Relaxed surfaces of Sc3V13C14 (R32)

Miller indices refer to the conventional cell with roughly a = 12.0 Å, c = 14.7 Å. A slab's termination, or an adsorbate's site, needn't be the most stable one. Unless it was free, the lattice is the bulk crystal's, which may come from another functional.

A (10-11) slab (56 C, 12 Sc and 52 V atoms), relaxed in r2SCAN with the first 60 atoms held:
120
Lattice="8.4636 0 0 0.0185 8.4636 0 0 0 30.0441" pbc="T T F"
V 6.342 4.264 11.691
V 2.195 4.387 11.814
C 2.21 6.313 11.837
V 6.346 8.388 11.85
V 4.448 2.13 11.934
C 6.373 2.14 11.912
V 8.304 2.175 11.892
C 0.037 4.202 11.876
C 4.269 4.204 11.874
C 6.375 6.305 11.874
V 8.457 6.272 11.899
V 2.249 8.243 11.857
C 4.276 8.436 11.873
C 0.072 8.462 11.874
V 4.334 6.277 12.058
V 4.24 0.015 13.942
C 0.037 2.178 13.896
V 4.09 4.139 13.948
V 0.234 4.182 13.903
C 2.165 4.162 13.938
C 0.019 6.219 13.9
Sc 0.103 8.449 13.93
C 6.358 8.431 13.949
C 2.257 8.458 13.893
V 6.359 1.943 13.999
C 4.269 2.098 13.976
V 2.177 6.301 13.976
C 4.316 6.263 13.983
V 6.403 6.456 13.965
V 2.179 2.074 14.131
V 4.299 6.224 15.914
C 2.198 2.12 16.106
V 4.298 2.127 16.058
Sc 8.453 2.139 16.089
C 6.299 2.176 16.079
C 0.02 4.195 16.08
C 4.28 4.196 16.106
C 2.263 6.22 16.133
C 6.304 6.216 16.106
Sc 0.033 6.25 16.054
Sc 2.232 8.374 16.123
C 4.287 8.401 16.132
V 2.21 4.219 16.154
Sc 6.343 8.409 16.158
V 6.308 4.212 16.299
V 2.153 2.1 18.081
V 6.379 2.089 18.237
C 2.181 4.19 18.236
C 6.346 4.228 18.229
V 2.031 6.281 18.213
V 6.544 6.315 18.247
Sc 0.059 0.01 18.282
V 4.257 0.151 18.309
C 4.24 2.081 18.274
C 0.073 2.165 18.319
V 4.222 4.007 18.264
V 0.099 4.165 18.27
C 0.056 6.265 18.263
C 2.27 8.422 18.316
C 6.311 8.395 18.313
Sc 0.026 6.231 7.438
Sc 0.006 2.194 7.478
Sc 2.245 8.422 7.524
Sc 6.299 8.431 7.539
C 6.251 2.209 7.619
C 2.239 2.195 7.686
C 0.036 4.217 7.698
C 2.272 6.219 7.665
C 6.254 6.212 7.652
C 4.27 8.42 7.738
C 4.254 4.227 7.774
V 4.275 2.16 7.896
V 2.25 4.247 7.911
V 6.255 4.231 7.906
V 4.267 6.25 7.883
V 2.092 2.073 9.667
C 0.032 6.296 9.732
Sc 0.031 0.022 9.78
V 4.239 0.123 9.821
V 6.39 2.076 9.789
C 0.042 2.164 9.787
V 0.057 4.186 9.783
C 2.151 4.207 9.829
C 6.35 4.236 9.799
V 1.996 6.338 9.771
V 6.53 6.361 9.789
C 2.224 8.438 9.799
C 6.312 8.418 9.787
C 4.228 2.077 9.859
V 4.217 4.037 9.875
V 6.389 4.235 20.151
V 2.189 4.359 20.225
V 4.434 2.087 20.338
C 6.406 2.09 20.342
C 0.077 4.182 20.315
C 4.281 4.188 20.288
C 2.197 6.318 20.294
C 6.397 6.306 20.325
V 2.182 8.284 20.335
C 4.282 8.431 20.318
V 6.399 8.381 20.292
V 8.382 2.066 20.384
V 0.024 6.32 20.378
V 4.333 6.282 20.408
C 0.087 8.439 20.418
V 4.239 0.003 22.237
V 2.215 2.02 22.236
V 4.115 4.122 22.205
V 0.26 4.16 22.215
V 6.364 1.921 22.278
V 2.229 6.312 22.268
V 6.382 6.449 22.273
C 4.297 2.1 22.429
C 2.187 4.146 22.357
C 4.324 6.224 22.394
C 8.449 2.205 22.496
C 8.44 6.14 22.513
C 2.292 8.418 22.488
C 6.315 8.411 22.513
Sc 0.103 8.419 22.649
